Relaxed structures: La2Ni2SnSiN2

In La2Ni2SnSiN2, every N atom was replaced by C, P or As. Each began in the structure of La2Ni2SnSiN2, and the atoms and the lattice relaxed within its symmetry.

La2Ni2SnSiN2 (P4mm), relaxed in r2SCAN (our DFT code):
{"group": "P4mm", "cell": {"a": 3.847, "c": 9.014}, "sites": [["La", "1a", 0, 0, 0.3346], ["La", "1b", 0.5, 0.5, 0.6259], ["N", "1a", 0, 0, 0.6076], ["N", "1b", 0.5, 0.5, 0.3585], ["Ni", "2c", 0, 0.5, 0.0306], ["Si", "1b", 0.5, 0.5, 0.1618], ["Sn", "1a", 0, 0, 0.8503]]}

La2Ni2SnSiN2 (P4mm), relaxed in PBEsol (our DFT code):
{"group": "P4mm", "cell": {"a": 3.803, "c": 9.001}, "sites": [["La", "1a", 0, 0, 0.3359], ["La", "1b", 0.5, 0.5, 0.6248], ["N", "1a", 0, 0, 0.6063], ["N", "1b", 0.5, 0.5, 0.3602], ["Ni", "2c", 0, 0.5, 0.0307], ["Si", "1b", 0.5, 0.5, 0.1633], ["Sn", "1a", 0, 0, 0.8482]]}

La2Ni2SnSiN2 (P4mm), relaxed in AM05 (VASP):
{"group": "P4mm", "cell": {"a": 3.802, "c": 8.996}, "sites": [["La", "1a", 0, 0, 0.3352], ["La", "1b", 0.5, 0.5, 0.6248], ["N", "1a", 0, 0, 0.606], ["N", "1b", 0.5, 0.5, 0.3604], ["Ni", "2c", 0, 0.5, 0.0307], ["Si", "1b", 0.5, 0.5, 0.1635], ["Sn", "1a", 0, 0, 0.8488]]}

La2Ni2SnSiN2 (P4mm), relaxed in r2SCAN-L (VASP):
{"group": "P4mm", "cell": {"a": 3.846, "c": 9.043}, "sites": [["La", "1a", 0, 0, 0.3349], ["La", "1b", 0.5, 0.5, 0.6257], ["N", "1a", 0, 0, 0.6058], ["N", "1b", 0.5, 0.5, 0.359], ["Ni", "2c", 0, 0.5, 0.0313], ["Si", "1b", 0.5, 0.5, 0.1628], ["Sn", "1a", 0, 0, 0.8491]]}

La2Ni2SnSiN2 (P4mm), relaxed in HSE06 (our DFT code):
{"group": "P4mm", "cell": {"a": 3.816, "c": 9.046}, "sites": [["La", "1a", 0, 0, 0.336], ["La", "1b", 0.5, 0.5, 0.6246], ["N", "1a", 0, 0, 0.6077], ["N", "1b", 0.5, 0.5, 0.3584], ["Ni", "2c", 0, 0.5, 0.0309], ["Si", "1b", 0.5, 0.5, 0.1635], ["Sn", "1a", 0, 0, 0.8479]]}

La2Ni2SnSiN2 (P4mm), relaxed in WC (SIESTA):
{"group": "P4mm", "cell": {"a": 3.815, "c": 9.07}, "sites": [["La", "1a", 0, 0, 0.3346], ["La", "1b", 0.5, 0.5, 0.6235], ["N", "1a", 0, 0, 0.6048], ["N", "1b", 0.5, 0.5, 0.3602], ["Ni", "2c", 0, 0.5, 0.0323], ["Si", "1b", 0.5, 0.5, 0.1635], ["Sn", "1a", 0, 0, 0.8487]]}

La2Ni2SnSiC2 (P4mm), relaxed in PBEsol (our DFT code):
{"group": "P4mm", "cell": {"a": 3.865, "c": 9.185}, "sites": [["C", "1a", 0, 0, 0.6153], ["C", "1b", 0.5, 0.5, 0.3572], ["La", "1a", 0, 0, 0.3374], ["La", "1b", 0.5, 0.5, 0.6281], ["Ni", "2c", 0, 0.5, 0.0269], ["Si", "1b", 0.5, 0.5, 0.1603], ["Sn", "1a", 0, 0, 0.8478]]}

La2Ni2SnSiC2 (P4mm), relaxed in WC (SIESTA):
{"group": "P4mm", "cell": {"a": 3.877, "c": 9.241}, "sites": [["C", "1a", 0, 0, 0.614], ["C", "1b", 0.5, 0.5, 0.3577], ["La", "1a", 0, 0, 0.3369], ["La", "1b", 0.5, 0.5, 0.6273], ["Ni", "2c", 0, 0.5, 0.0279], ["Si", "1b", 0.5, 0.5, 0.1604], ["Sn", "1a", 0, 0, 0.8479]]}

La2Ni2SnSiP2 (P4mm), relaxed in PBEsol (our DFT code):
{"group": "P4mm", "cell": {"a": 4.096, "c": 9.579}, "sites": [["La", "1a", 0, 0, 0.2972], ["La", "1b", 0.5, 0.5, 0.6682], ["Ni", "2c", 0, 0.5, 0.025], ["P", "1a", 0, 0, 0.6111], ["P", "1b", 0.5, 0.5, 0.3667], ["Si", "1b", 0.5, 0.5, 0.1323], ["Sn", "1a", 0, 0, 0.8746]]}

La2Ni2SnSiP2 (P4mm), relaxed in WC (SIESTA):
{"group": "P4mm", "cell": {"a": 4.106, "c": 9.665}, "sites": [["La", "1a", 0, 0, 0.297], ["La", "1b", 0.5, 0.5, 0.6668], ["Ni", "2c", 0, 0.5, 0.0262], ["P", "1a", 0, 0, 0.6102], ["P", "1b", 0.5, 0.5, 0.3665], ["Si", "1b", 0.5, 0.5, 0.1329], ["Sn", "1a", 0, 0, 0.8743]]}

La2Ni2SnSiAs2 (P4mm), relaxed in PBEsol (our DFT code):
{"group": "P4mm", "cell": {"a": 4.156, "c": 9.64}, "sites": [["As", "1a", 0, 0, 0.6081], ["As", "1b", 0.5, 0.5, 0.3709], ["La", "1a", 0, 0, 0.2842], ["La", "1b", 0.5, 0.5, 0.6867], ["Ni", "2c", 0, 0.5, 0.023], ["Si", "1b", 0.5, 0.5, 0.1246], ["Sn", "1a", 0, 0, 0.8796]]}

La2Ni2SnSiAs2 (P4mm), relaxed in AM05 (VASP):
{"group": "P4mm", "cell": {"a": 4.156, "c": 9.636}, "sites": [["As", "1a", 0, 0, 0.6081], ["As", "1b", 0.5, 0.5, 0.3709], ["La", "1a", 0, 0, 0.2825], ["La", "1b", 0.5, 0.5, 0.6885], ["Ni", "2c", 0, 0.5, 0.0226], ["Si", "1b", 0.5, 0.5, 0.1245], ["Sn", "1a", 0, 0, 0.8803]]}

La2Ni2SnSiAs2 (P4mm), relaxed in r2SCAN-L (VASP):
{"group": "P4mm", "cell": {"a": 4.206, "c": 9.84}, "sites": [["As", "1a", 0, 0, 0.613], ["As", "1b", 0.5, 0.5, 0.3658], ["La", "1a", 0, 0, 0.2866], ["La", "1b", 0.5, 0.5, 0.6809], ["Ni", "2c", 0, 0.5, 0.0239], ["Si", "1b", 0.5, 0.5, 0.1236], ["Sn", "1a", 0, 0, 0.8822]]}

La2Ni2SnSiAs2 (P4mm), relaxed in HSE06 (our DFT code):
{"group": "P4mm", "cell": {"a": 4.226, "c": 9.632}, "sites": [["As", "1a", 0, 0, 0.616], ["As", "1b", 0.5, 0.5, 0.3635], ["La", "1a", 0, 0, 0.2864], ["La", "1b", 0.5, 0.5, 0.6859], ["Ni", "2c", 0, 0.5, 0.0225], ["Si", "1b", 0.5, 0.5, 0.116], ["Sn", "1a", 0, 0, 0.8873]]}

La2Ni2SnSiAs2 (P4mm), relaxed in WC (SIESTA):
{"group": "P4mm", "cell": {"a": 4.164, "c": 9.74}, "sites": [["As", "1a", 0, 0, 0.6072], ["As", "1b", 0.5, 0.5, 0.3711], ["La", "1a", 0, 0, 0.283], ["La", "1b", 0.5, 0.5, 0.6871], ["Ni", "2c", 0, 0.5, 0.0237], ["Si", "1b", 0.5, 0.5, 0.1251], ["Sn", "1a", 0, 0, 0.8792]]}
